Relaxed structures from a DFT study of interstitial H next to interstitial H in BeO (P63mc)

They can include metastable forms and reference structures, such as a clean host or a free molecule. Learned potentials proposed many of the starting structures, and made any amorphous part.

A periodic cell (Be112H2O112, charge +2), relaxed in HSE06:
226
Lattice="-1.3421 -11.6232 4.3575 -9.3949 -6.9739 -4.3575 9.3949 2.3246 -8.7149" pbc="T T T"
O 0.001 -7.762 -11.392
O -1.352 -5.417 -11.393
O 1.345 -5.421 -11.402
O 2.685 -3.094 -11.412
Be -0.003 -6.203 -10.862
Be 1.343 -3.868 -10.878
O 5.38 -1.545 -9.254
O -1.343 -13.176 -9.243
O -0.003 -10.851 -9.243
O -1.346 -8.528 -9.237
O 1.343 -8.528 -9.235
O -2.692 -6.203 -9.241
O -0.002 -6.202 -9.237
O 2.687 -6.2 -9.24
O 1.341 -3.876 -9.24
O 4.031 -3.872 -9.249
Be -1.354 -14.71 -8.687
Be -0.002 -12.395 -8.71
Be -1.343 -10.077 -8.709
Be 1.336 -10.076 -8.709
Be -2.682 -7.752 -8.71
Be -0.001 -7.756 -8.707
Be 2.683 -7.75 -8.708
Be -1.348 -5.433 -8.713
Be 1.343 -5.435 -8.713
Be 4.028 -5.423 -8.714
Be -0.004 -3.118 -8.731
Be 2.691 -3.113 -8.731
Be 5.375 -3.098 -8.718
Be 6.718 -0.773 -8.714
O -1.347 -14.72 -7.051
O -2.684 -12.399 -7.062
O -0.001 -12.399 -7.056
O 2.686 -12.398 -7.066
O -4.028 -10.074 -7.07
O -1.341 -10.077 -7.061
O 1.343 -10.077 -7.062
O 4.038 -10.076 -7.074
O -5.381 -7.756 -7.07
O -2.689 -7.753 -7.068
O 0 -7.753 -7.066
O 2.69 -7.754 -7.067
O 5.379 -7.755 -7.071
O -4.037 -5.429 -7.068
O -1.349 -5.436 -7.072
O 1.343 -5.434 -7.072
O 4.032 -5.431 -7.069
O 6.712 -5.423 -7.07
O -0.01 -3.116 -7.068
O 2.695 -3.119 -7.086
O 5.372 -3.099 -7.07
O 8.052 -3.098 -7.069
O 4.044 -0.772 -7.086
O 6.719 -0.773 -7.07
Be -1.373 -3.904 -6.558
Be 1.356 -3.902 -6.56
Be 2.791 -1.613 -6.6
Be -2.693 -15.489 -6.517
Be -4.03 -13.174 -6.541
Be -1.345 -13.169 -6.536
Be 1.345 -13.168 -6.536
Be -5.357 -10.861 -6.538
Be -2.685 -10.848 -6.541
Be 0.001 -10.846 -6.54
Be 2.688 -10.847 -6.542
Be -4.014 -8.529 -6.536
Be -1.341 -8.524 -6.539
Be 1.344 -8.524 -6.539
Be 4.029 -8.524 -6.537
Be -5.367 -6.196 -6.526
Be -2.692 -6.207 -6.537
Be -0.002 -6.209 -6.539
Be 2.69 -6.209 -6.539
Be 5.373 -6.201 -6.535
Be 4.046 -3.895 -6.54
Be 6.714 -3.875 -6.535
Be 5.392 -1.554 -6.541
Be 8.048 -1.559 -6.515
Be 6.702 0.771 -6.519
O -5.374 -15.5 -4.893
O -2.689 -15.497 -4.881
O -6.715 -13.172 -4.895
O -4.032 -13.173 -4.893
O -1.339 -13.169 -4.861
O 1.337 -13.166 -4.868
O 0 -10.856 -4.869
O -5.377 -10.847 -4.893
O -2.691 -10.847 -4.892
O 2.692 -10.846 -4.896
O 5.385 -10.84 -4.897
O -6.709 -8.527 -4.862
O -4.031 -8.522 -4.892
O -1.344 -8.521 -4.894
O 1.343 -8.522 -4.894
O 4.031 -8.525 -4.892
O 6.714 -8.533 -4.888
O -5.375 -6.2 -4.885
O -2.691 -6.203 -4.892
O 0 -6.2 -4.892
O 2.689 -6.204 -4.893
O 5.371 -6.2 -4.89
O -1.357 -3.893 -4.913
O 1.356 -3.89 -4.916
O 4.026 -3.874 -4.893
O 6.71 -3.876 -4.888
O 2.695 -1.553 -4.938
O 5.368 -1.551 -4.894
Be -5.368 -17.045 -4.356
Be -6.71 -14.719 -4.36
Be -4.037 -14.725 -4.364
Be -5.378 -12.398 -4.364
Be -2.707 -12.389 -4.381
Be 0.001 -12.396 -4.411
Be 2.703 -12.39 -4.376
Be -4.036 -10.069 -4.363
Be -1.355 -10.061 -4.379
Be 1.356 -10.063 -4.377
Be 4.025 -10.068 -4.363
Be 0 -7.75 -4.363
Be 2.688 -7.75 -4.362
Be -2.686 -7.749 -4.36
Be 5.362 -7.741 -4.357
Be 1.352 -5.451 -4.362
Be -4.027 -5.424 -4.356
Be -1.352 -5.448 -4.362
Be 4.029 -5.429 -4.36
Be 6.709 -5.422 -4.355
Be -0.001 -3.238 -4.431
Be 2.693 -3.114 -4.366
Be 5.374 -3.103 -4.359
Be 4.052 -0.77 -4.368
Be -6.711 -10.088 -4.333
Be 6.643 -10.031 -4.281
Be -7.996 -7.716 -4.292
Be -5.352 -7.742 -4.338
Be -6.698 -5.408 -4.335
H 1.841 -0.473 -3.459
Be 0.033 -1.528 -3.131
O 0.015 -3.079 -2.777
O -8.067 -17.052 -2.711
O -6.716 -14.723 -2.713
O -4.037 -14.727 -2.718
O -8.057 -12.398 -2.711
O -5.382 -12.396 -2.719
O -2.706 -12.396 -2.715
O -6.716 -10.075 -2.701
O -4.035 -10.067 -2.719
O -1.355 -10.054 -2.731
O 1.352 -10.06 -2.729
O 4.028 -10.074 -2.715
O -5.369 -7.745 -2.705
O -2.687 -7.74 -2.714
O 0 -7.742 -2.714
O 2.686 -7.743 -2.715
O 5.368 -7.748 -2.711
O -4.025 -5.419 -2.713
O -1.338 -5.412 -2.716
O 1.342 -5.413 -2.716
O 4.026 -5.423 -2.715
O -2.674 -3.093 -2.722
O 2.685 -3.093 -2.715
O -0.021 -12.409 -2.566
O 1.391 -0.744 -2.648
Be -1.437 -13.225 -2.302
Be -8.053 -15.482 -2.176
Be -5.381 -15.502 -2.181
Be -9.398 -13.17 -2.175
Be -6.721 -13.173 -2.18
Be -4.068 -13.182 -2.202
Be -8.048 -10.859 -2.153
Be -5.374 -10.847 -2.178
Be -2.702 -10.821 -2.205
Be 2.695 -10.84 -2.188
Be -0.003 -10.724 -2.243
Be -6.703 -8.527 -2.16
Be -4.028 -8.515 -2.178
Be -1.35 -8.496 -2.184
Be 1.35 -8.5 -2.186
Be 4.025 -8.521 -2.181
Be -5.362 -6.196 -2.174
Be -2.685 -6.192 -2.18
Be 0.001 -6.193 -2.181
Be 2.686 -6.197 -2.182
Be -4.024 -3.874 -2.184
Be -1.346 -3.87 -2.188
Be 1.352 -3.874 -2.18
Be 2.767 -1.61 -2.101
H -0.147 -1.647 -1.301
Be 0.004 -12.396 -0.87
O -4.051 -13.175 -0.557
O -2.691 -10.826 -0.56
O 0.001 -10.837 -0.579
O -9.398 -17.816 -0.5
O -8.056 -15.498 -0.53
O -5.374 -15.499 -0.535
O -6.719 -13.174 -0.532
O -1.35 -13.176 -0.458
O 2.678 -10.85 -0.537
O -5.368 -10.848 -0.533
O -4.026 -8.517 -0.534
O -1.341 -8.523 -0.536
O 1.341 -8.521 -0.537
O -2.681 -6.195 -0.536
O 0 -6.197 -0.535
O -1.327 -3.866 -0.539
O 1.334 -3.868 -0.533
O -0.009 -1.556 -0.359
Be -2.807 -12.328 -0.074
Be -6.714 -14.721 0.001
Be -4.042 -14.731 -0.01
Be -5.395 -12.394 -0.003
Be -4.044 -10.052 -0.002
Be -1.351 -10.056 -0.007
Be 1.358 -10.051 -0.01
Be -2.686 -7.742 0
Be -0.001 -7.742 0
Be -1.343 -5.431 0
Be 1.342 -5.434 0.001
Be 0.002 -3.182 0.08
O -2.661 -12.393 1.579
O -1.337 -10.073 1.645
O -0.002 -7.748 1.647
Be -4.024 -13.178 2.169
Be -2.679 -10.839 2.179
Be -1.348 -8.504 2.183
Be -0.013 -10.743 2.261

A periodic cell (Be112H2O112), relaxed in HSE06:
226
Lattice="-1.3421 -11.6232 4.3575 -9.3949 -6.9739 -4.3575 9.3949 2.3246 -8.7149" pbc="T T T"
O -0.046 -7.776 -11.381
O -1.349 -5.42 -11.427
O 1.342 -5.371 -11.38
O 2.688 -3.089 -11.423
Be -0.028 -6.184 -10.862
Be 1.342 -3.844 -10.872
O -1.344 -13.169 -9.247
O -0.002 -10.848 -9.245
O -1.352 -8.531 -9.232
O 1.342 -8.529 -9.234
O -2.684 -6.201 -9.247
O -0.004 -6.197 -9.234
O 2.688 -6.197 -9.234
O 1.342 -3.862 -9.232
O 4.025 -3.873 -9.246
O 5.364 -1.551 -9.247
Be -1.349 -14.714 -8.713
Be -0.001 -12.397 -8.714
Be -1.346 -10.078 -8.708
Be 1.341 -10.08 -8.707
Be -0.006 -7.753 -8.709
Be 2.69 -7.753 -8.709
Be -2.689 -7.75 -8.71
Be -4.026 -5.426 -8.716
Be -1.347 -5.422 -8.708
Be 1.342 -5.417 -8.709
Be 4.031 -5.421 -8.708
Be 2.686 -3.094 -8.709
Be 5.367 -3.1 -8.715
Be 6.7 -0.774 -8.714
O -1.347 -14.712 -7.065
O -2.687 -12.395 -7.067
O -0.001 -12.396 -7.067
O 2.685 -12.395 -7.068
O -4.026 -10.072 -7.069
O -1.343 -10.075 -7.065
O 1.34 -10.075 -7.065
O 4.022 -10.074 -7.067
O 0 -7.75 -7.066
O -5.354 -7.74 -7.088
O -2.682 -7.747 -7.067
O 2.684 -7.75 -7.067
O 5.366 -7.745 -7.067
O -4.023 -5.422 -7.07
O -1.343 -5.424 -7.067
O 1.342 -5.424 -7.066
O 4.027 -5.423 -7.066
O 6.709 -5.427 -7.068
O -0.002 -3.099 -7.066
O 2.685 -3.098 -7.066
O 5.366 -3.101 -7.069
O 8.045 -3.11 -7.066
O 4.023 -0.775 -7.069
O 6.7 -0.777 -7.067
Be -2.687 -15.492 -6.536
Be -4.028 -13.172 -6.536
Be -1.346 -13.166 -6.534
Be 1.344 -13.166 -6.535
Be -5.369 -10.849 -6.542
Be -2.686 -10.847 -6.534
Be -0.001 -10.848 -6.533
Be 2.683 -10.848 -6.534
Be -4.023 -8.521 -6.539
Be -1.342 -8.524 -6.535
Be 1.342 -8.524 -6.535
Be 4.026 -8.524 -6.535
Be -5.364 -6.196 -6.54
Be -2.684 -6.198 -6.534
Be -0.001 -6.2 -6.536
Be 2.685 -6.199 -6.536
Be 5.367 -6.199 -6.534
Be -1.342 -3.875 -6.535
Be 1.342 -3.873 -6.536
Be 4.026 -3.874 -6.535
Be 6.706 -3.88 -6.535
Be 5.362 -1.551 -6.537
Be 8.026 -1.566 -6.515
Be 2.683 -1.549 -6.536
Be 6.704 0.773 -6.536
O -5.366 -15.502 -4.891
O -2.683 -15.498 -4.889
O -6.704 -13.19 -4.892
O -4.024 -13.176 -4.89
O -1.343 -13.17 -4.888
O 1.341 -13.17 -4.889
O -5.357 -10.856 -4.891
O -2.682 -10.849 -4.889
O 0 -10.848 -4.889
O 2.679 -10.848 -4.889
O 5.351 -10.847 -4.891
O -6.641 -8.483 -4.947
O -4.01 -8.522 -4.891
O -1.338 -8.525 -4.89
O 1.342 -8.524 -4.89
O 4.024 -8.523 -4.89
O 6.7 -8.509 -4.891
O -5.358 -6.184 -4.891
O -2.681 -6.197 -4.889
O -0.002 -6.202 -4.894
O 2.686 -6.201 -4.894
O 5.365 -6.195 -4.889
O -1.343 -3.875 -4.891
O 1.342 -3.876 -4.893
O 4.026 -3.874 -4.891
O 6.708 -3.876 -4.888
O 5.368 -1.551 -4.893
O 2.684 -1.549 -4.893
Be -6.708 -14.732 -4.358
Be -4.026 -14.725 -4.358
Be -1.345 -14.718 -4.351
Be -5.365 -12.408 -4.357
Be -2.684 -12.398 -4.356
Be -0.001 -12.397 -4.356
Be 2.681 -12.397 -4.357
Be -6.678 -10.093 -4.364
Be -4.017 -10.072 -4.356
Be -1.34 -10.074 -4.357
Be 1.34 -10.073 -4.357
Be 4.018 -10.072 -4.358
Be 6.686 -10.059 -4.37
Be 0.001 -7.75 -4.358
Be -8.053 -7.71 -4.364
Be -5.344 -7.734 -4.37
Be -2.676 -7.747 -4.357
Be 2.683 -7.75 -4.359
Be 5.362 -7.743 -4.357
Be -4.021 -5.417 -4.357
Be -1.34 -5.424 -4.358
Be 1.342 -5.43 -4.367
Be 4.024 -5.423 -4.358
Be 6.707 -5.423 -4.356
Be -2.683 -3.099 -4.358
Be -0.001 -3.1 -4.362
Be 2.684 -3.1 -4.362
Be 5.367 -3.099 -4.358
Be 4.03 -0.772 -4.366
H -8.053 -9.298 -4.165
H -8.053 -9.299 -3.46
O -8.052 -17.048 -2.712
O -6.71 -14.727 -2.711
O -4.025 -14.725 -2.713
O -8.053 -12.407 -2.712
O -5.363 -12.407 -2.71
O -2.683 -12.399 -2.711
O -0.001 -12.398 -2.711
O -6.665 -10.1 -2.666
O -4.016 -10.075 -2.709
O -1.339 -10.074 -2.712
O 1.341 -10.074 -2.712
O 4.024 -10.074 -2.712
O 0 -7.754 -2.713
O 2.685 -7.754 -2.713
O -5.362 -7.744 -2.712
O -2.681 -7.749 -2.71
O 5.366 -7.747 -2.71
O -4.024 -5.421 -2.71
O -1.341 -5.426 -2.712
O 1.342 -5.442 -2.731
O 4.025 -5.425 -2.712
O -2.685 -3.099 -2.712
O -0.003 -3.101 -2.721
O 2.687 -3.101 -2.721
O 1.342 -0.771 -2.721
Be -8.052 -15.499 -2.179
Be -5.367 -15.498 -2.179
Be -9.399 -13.179 -2.178
Be -6.708 -13.179 -2.179
Be -4.024 -13.179 -2.18
Be -1.342 -13.173 -2.179
Be -5.343 -10.864 -2.158
Be -2.678 -10.848 -2.18
Be 0.001 -10.849 -2.18
Be 2.683 -10.848 -2.181
Be -4.021 -8.524 -2.178
Be -1.341 -8.526 -2.179
Be 1.342 -8.526 -2.18
Be 4.026 -8.525 -2.179
Be -5.366 -6.193 -2.178
Be -2.683 -6.199 -2.179
Be 0 -6.206 -2.183
Be 2.684 -6.205 -2.183
Be -4.026 -3.873 -2.178
Be -1.343 -3.875 -2.185
Be 1.342 -3.895 -2.205
Be -0.018 -1.54 -2.204
Be 2.701 -1.54 -2.204
Be -8.053 -10.881 -2.148
Be -6.683 -8.508 -2.148
O 1.342 -3.956 -0.59
O -0.07 -1.51 -0.59
O -9.395 -17.807 -0.533
O -8.052 -15.493 -0.532
O -5.366 -15.494 -0.532
O -6.711 -13.173 -0.532
O -4.027 -13.176 -0.536
O -1.343 -13.172 -0.535
O -5.359 -10.854 -0.518
O -2.683 -10.847 -0.536
O 0 -10.848 -0.535
O 2.685 -10.846 -0.537
O -4.027 -8.524 -0.532
O -1.345 -8.528 -0.532
O 1.342 -8.528 -0.533
O -2.688 -6.203 -0.532
O -0.008 -6.216 -0.534
O -1.355 -3.883 -0.533
Be -8.047 -17.038 0.002
Be -6.709 -14.721 0
Be -5.367 -12.402 0.005
Be -2.689 -12.396 -0.008
Be -0.001 -12.397 -0.005
Be -4.022 -10.073 0.005
Be -1.342 -10.076 -0.001
Be 1.343 -10.076 -0.002
Be -2.685 -7.752 0
Be -0.003 -7.758 0
Be 1.342 -5.454 -0.013
Be -1.347 -5.435 0.001
Be -0.034 -3.119 -0.007
O -2.7 -12.389 1.627
O -1.344 -10.074 1.646
O -0.001 -7.754 1.647
Be -4.031 -13.171 2.176
Be -2.689 -10.846 2.176
Be 0 -10.848 2.173
Be -1.344 -8.525 2.179

A periodic cell (Be112H2O112, charge -2), relaxed in HSE06:
226
Lattice="-1.3421 -11.6232 4.3575 -9.3949 -6.9739 -4.3575 9.3949 2.3246 -8.7149" pbc="T T T"
O -1.365 -5.414 -11.403
O 2.688 -3.092 -11.421
O -0.039 -7.773 -11.339
O 1.341 -5.38 -11.34
Be -0.005 -6.198 -10.876
Be 1.341 -3.86 -10.885
O -1.345 -13.17 -9.244
O -0.003 -10.852 -9.239
O -1.355 -8.534 -9.226
O 1.342 -8.532 -9.221
O -2.689 -6.206 -9.243
O -0.007 -6.197 -9.224
O 2.69 -6.196 -9.224
O 1.341 -3.858 -9.23
O 4.027 -3.87 -9.243
O 5.364 -1.548 -9.248
Be -1.331 -14.747 -8.724
Be -0.002 -12.405 -8.717
Be -1.346 -10.078 -8.709
Be 1.343 -10.078 -8.71
Be -2.693 -7.755 -8.707
Be -0.006 -7.753 -8.713
Be 2.691 -7.753 -8.713
Be -4.029 -5.433 -8.712
Be -1.347 -5.426 -8.714
Be 1.342 -5.419 -8.716
Be 4.031 -5.424 -8.714
Be 2.686 -3.095 -8.715
Be 5.375 -3.095 -8.72
Be 6.737 -0.773 -8.723
O -1.348 -14.716 -7.064
O -2.685 -12.398 -7.069
O -0.002 -12.399 -7.067
O 2.68 -12.397 -7.068
O -4.006 -10.075 -7.074
O -1.338 -10.076 -7.064
O 1.339 -10.076 -7.064
O 4.016 -10.072 -7.066
O -5.344 -7.736 -7.091
O -2.677 -7.747 -7.067
O 0 -7.75 -7.065
O 2.683 -7.748 -7.064
O 5.363 -7.742 -7.066
O -4.019 -5.42 -7.071
O -1.344 -5.426 -7.073
O 1.342 -5.424 -7.071
O 4.028 -5.424 -7.073
O 6.708 -5.422 -7.068
O -0.005 -3.098 -7.077
O 2.688 -3.097 -7.077
O 5.372 -3.097 -7.076
O 8.05 -3.108 -7.063
O 4.025 -0.773 -7.077
O 6.702 -0.775 -7.065
Be -2.688 -15.496 -6.534
Be -4.033 -13.173 -6.534
Be -1.348 -13.174 -6.541
Be 1.343 -13.175 -6.541
Be -5.363 -10.851 -6.529
Be -0.001 -10.85 -6.537
Be -2.687 -10.846 -6.534
Be 2.685 -10.848 -6.537
Be -4.047 -8.517 -6.539
Be -1.344 -8.523 -6.536
Be 1.342 -8.522 -6.537
Be 4.028 -8.524 -6.536
Be -5.372 -6.221 -6.54
Be -2.687 -6.201 -6.536
Be 0 -6.197 -6.536
Be 2.684 -6.196 -6.536
Be 5.369 -6.2 -6.536
Be -1.35 -3.877 -6.547
Be 1.341 -3.874 -6.542
Be 4.034 -3.875 -6.548
Be 6.713 -3.875 -6.539
Be 8.039 -1.559 -6.525
Be 2.685 -1.547 -6.542
Be 5.367 -1.548 -6.539
Be 6.705 0.772 -6.534
O -5.363 -15.511 -4.892
O -2.686 -15.495 -4.886
O -6.693 -13.22 -4.889
O -4.025 -13.175 -4.891
O -1.345 -13.169 -4.893
O 1.341 -13.169 -4.893
O -5.366 -10.851 -4.893
O -2.683 -10.849 -4.892
O -0.003 -10.847 -4.893
O 2.669 -10.847 -4.892
O 5.318 -10.84 -4.887
O -3.978 -8.517 -4.888
O -1.329 -8.523 -4.892
O 1.342 -8.522 -4.893
O 4.016 -8.518 -4.889
O 6.679 -8.487 -4.887
O -6.535 -8.422 -4.9
O -5.338 -6.161 -4.888
O -2.678 -6.197 -4.89
O -0.002 -6.199 -4.898
O 2.687 -6.197 -4.898
O 5.364 -6.19 -4.892
O -1.361 -3.884 -4.922
O 1.342 -3.876 -4.919
O 4.045 -3.882 -4.923
O 6.713 -3.878 -4.891
O 5.368 -1.554 -4.897
O 2.685 -1.547 -4.919
Be -6.703 -14.739 -4.358
Be -4.031 -14.72 -4.361
Be -1.345 -14.718 -4.357
Be -5.384 -12.376 -4.366
Be -2.692 -12.394 -4.363
Be -0.003 -12.397 -4.363
Be 2.687 -12.397 -4.361
Be -4.055 -10.072 -4.366
Be -1.349 -10.072 -4.362
Be 1.337 -10.07 -4.361
Be 4.008 -10.073 -4.359
Be 6.641 -10.034 -4.354
Be -5.3 -7.709 -4.354
Be -2.668 -7.749 -4.358
Be 0.004 -7.743 -4.356
Be 2.682 -7.741 -4.356
Be 5.359 -7.733 -4.358
Be -6.723 -5.448 -4.367
Be -4.017 -5.409 -4.357
Be -1.34 -5.421 -4.356
Be 4.024 -5.418 -4.357
Be 6.71 -5.427 -4.358
Be -2.681 -3.096 -4.356
Be -0.017 -3.107 -4.387
Be 2.7 -3.107 -4.387
Be 5.367 -3.101 -4.357
Be -6.896 -9.968 -4.304
Be -8.053 -7.963 -4.305
Be 1.342 -5.414 -4.34
Be 4.018 -0.781 -4.339
H -8.053 -9.3 -3.861
O -0.088 -3.15 -2.807
O 2.772 -3.149 -2.807
O 1.341 -0.674 -2.807
O -8.044 -17.032 -2.715
O -6.707 -14.728 -2.708
O -4.03 -14.722 -2.72
O -8.053 -12.424 -2.687
O -5.366 -12.405 -2.707
O -2.687 -12.397 -2.72
O -0.002 -12.395 -2.725
O -4.019 -10.074 -2.707
O -1.344 -10.072 -2.722
O 1.341 -10.073 -2.722
O 4.017 -10.074 -2.71
O -2.678 -7.751 -2.708
O 0 -7.758 -2.715
O 2.684 -7.757 -2.715
O -5.347 -7.737 -2.688
O 5.362 -7.747 -2.708
O 1.342 -5.452 -2.735
O -4.022 -5.419 -2.708
O -1.351 -5.44 -2.715
O 4.035 -5.439 -2.716
O -2.703 -3.099 -2.715
O -6.672 -10.097 -2.624
Be -8.05 -15.502 -2.175
Be -5.368 -15.501 -2.179
Be -9.397 -13.179 -2.175
Be -6.708 -13.177 -2.175
Be -4.028 -13.174 -2.181
Be -1.347 -13.17 -2.185
Be -8.053 -10.855 -2.159
Be -5.355 -10.857 -2.167
Be -2.685 -10.847 -2.181
Be -0.002 -10.841 -2.192
Be 2.68 -10.849 -2.178
Be -6.706 -8.522 -2.161
Be -4.022 -8.525 -2.175
Be -1.34 -8.523 -2.18
Be 1.342 -8.522 -2.181
Be 4.022 -8.524 -2.18
Be -5.365 -6.195 -2.177
Be -2.679 -6.2 -2.176
Be 0.017 -6.186 -2.183
Be 2.667 -6.185 -2.183
Be -4.024 -3.869 -2.177
Be -1.348 -3.878 -2.171
Be 1.342 -3.692 -2.118
Be 0.157 -1.641 -2.117
Be 2.526 -1.641 -2.117
H 1.342 -2.325 -1.562
O -1.345 -13.17 -0.562
O -0.001 -10.828 -0.567
O -9.396 -17.818 -0.535
O -8.053 -15.494 -0.529
O -5.365 -15.487 -0.534
O -6.708 -13.175 -0.524
O -4.026 -13.176 -0.539
O -5.355 -10.857 -0.512
O -2.682 -10.847 -0.54
O 2.682 -10.848 -0.54
O -4.023 -8.526 -0.527
O -1.349 -8.532 -0.535
O 1.343 -8.532 -0.535
O -2.687 -6.202 -0.531
O -0.017 -6.246 -0.531
O 1.342 -4.079 -0.543
O -1.347 -3.877 -0.535
O -0.177 -1.449 -0.543
Be -6.712 -14.726 0
Be -5.361 -12.402 0.008
Be -2.678 -12.402 0.018
Be -0.001 -12.379 -0.029
Be -4.019 -10.078 0.008
Be -1.344 -10.078 0.001
Be 1.34 -10.078 0.001
Be -0.009 -7.765 0
Be -2.682 -7.747 0
Be 1.342 -5.505 0.003
Be -1.327 -5.403 -0.009
Be 0.184 -2.994 0.053
O -2.71 -12.384 1.624
O -1.353 -10.058 1.643
O -0.003 -7.756 1.651
Be -4.007 -13.165 2.176
Be -2.681 -10.87 2.176
Be -0.001 -10.841 2.187
Be -1.346 -8.529 2.183
